Relaxed point defects in Sc5SiS4 (I4/m)

Each is one defect in a periodic cell, named by the atoms that it adds and removes. Nearby atoms may have rearranged, and its site needn't be the most stable one. Unless it was free, the lattice is the bulk crystal's, which may come from another functional.

One interstitial C atom (CS32Sc40Si8), relaxed in r2SCAN with the lattice free:
81
Lattice="-8.343 -8.3298 0.0378 0.039 -8.3209 -10.5359 16.8127 -16.6904 -21.0949" pbc="T T T"
Sc 7.684 -30.88 -28.986
S 11.841 -26.65 -28.964
Sc 13.485 -23.367 -26.373
Sc 6.811 -28.357 -26.321
S 9.33 -27.518 -26.334
S 11.007 -24.168 -26.34
C 4.996 -27.861 -25.296
Sc 5.822 -26.249 -24.017
Si 8.383 -25.061 -23.72
Sc 10.909 -24.227 -23.705
Sc 7.631 -22.546 -23.711
S 10.111 -21.688 -23.711
Sc 12.636 -20.856 -23.729
S 3.269 -26.57 -23.546
Sc 5.1 -23.323 -21.08
S 7.628 -22.512 -21.076
Sc 10.147 -21.667 -21.061
Sc 6.747 -20.037 -21.071
S 9.269 -19.194 -21.064
S 14.285 -17.538 -21.139
Sc 16.803 -16.704 -21.109
S 2.62 -24.166 -21.037
Sc 11.815 -18.374 -21.035
Sc 4.273 -20.847 -18.463
Sc 5.974 -17.452 -18.497
Si 8.463 -16.662 -18.458
S 13.463 -15.034 -18.473
Sc -0.709 -22.511 -18.416
S 1.759 -21.65 -18.416
S 6.797 -20.01 -18.433
Sc 9.279 -19.143 -18.44
S 3.442 -18.309 -18.433
Sc 10.935 -15.847 -18.447
S 5.983 -17.298 -15.976
Sc -1.62 -20.002 -15.771
S 0.914 -19.174 -15.776
Sc 3.467 -18.362 -15.778
Sc 8.471 -16.653 -15.816
S 2.593 -15.827 -15.802
Sc 5.065 -14.903 -15.82
S 7.597 -14.139 -15.815
Sc 10.1 -13.335 -15.826
Si 12.605 -12.554 -15.85
Sc -2.422 -17.481 -13.164
Si 0.059 -16.686 -13.153
S 5.08 -15.088 -13.183
S 1.735 -13.322 -13.16
Sc 4.248 -12.511 -13.177
S 6.746 -11.693 -13.171
Sc 9.195 -10.836 -13.165
S -4.929 -18.303 -13.135
Sc 2.519 -15.811 -13.138
Sc -0.737 -14.237 -13.143
S 5.891 -9.167 -10.571
Sc 0.062 -16.675 -10.515
S -5.791 -15.834 -10.517
Sc -3.31 -14.965 -10.514
S -0.77 -14.166 -10.502
Sc 1.762 -13.32 -10.507
Si -4.136 -12.485 -10.508
Si 4.239 -12.519 -10.55
Sc -1.646 -11.695 -10.469
S 0.898 -10.84 -10.511
Sc 3.43 -10.031 -10.534
S -6.661 -13.311 -7.868
Sc -4.144 -12.491 -7.867
S -1.609 -11.667 -7.863
Sc 0.869 -10.806 -7.883
Sc -2.446 -9.141 -7.896
Si 0.039 -8.331 -7.903
Sc 2.517 -7.499 -7.919
S 5.045 -6.662 -7.932
S -2.478 -9.164 -5.26
Sc 0.021 -8.339 -5.256
S -0.795 -5.82 -5.266
Sc 1.736 -4.967 -5.273
Si -4.145 -12.466 -5.236
Sc -4.953 -9.986 -5.246
S -3.34 -6.688 -2.623
Sc 0.892 -2.459 -2.622
S -1.437 -3.464 -2.479
